Relaxed crystal structures

Fe4GaB4 (P-4m2), relaxed in r2SCAN:
{"group": "P-4m2", "cell": {"a": 2.909, "c": 9.281}, "sites": [["Fe", "2f", 0.5, 0.5, 0.1734], ["Fe", "2g", 0, 0.5, 0.4159], ["B", "2e", 0, 0, 0.2402], ["B", "2g", 0, 0.5, 0.6552], ["Ga", "1a", 0, 0, 0]]}

Fe3GaB (R-3m), relaxed in r2SCAN:
{"group": "R-3m", "cell": {"a": 5.324, "c": 7.274}, "sites": [["Fe", "9d", 0.5, 0, 0.5], ["Ga", "3b", 0, 0, 0.5], ["B", "3a", 0, 0, 0]]}

FeGaB (Pmma), relaxed in r2SCAN:
{"group": "Pmma", "cell": {"a": 2.893, "b": 2.731, "c": 8.29}, "sites": [["Fe", "2e", 0.25, 0, 0.1408], ["Ga", "2f", 0.25, 0.5, 0.6434], ["B", "2f", 0.25, 0.5, 0.9425]]}
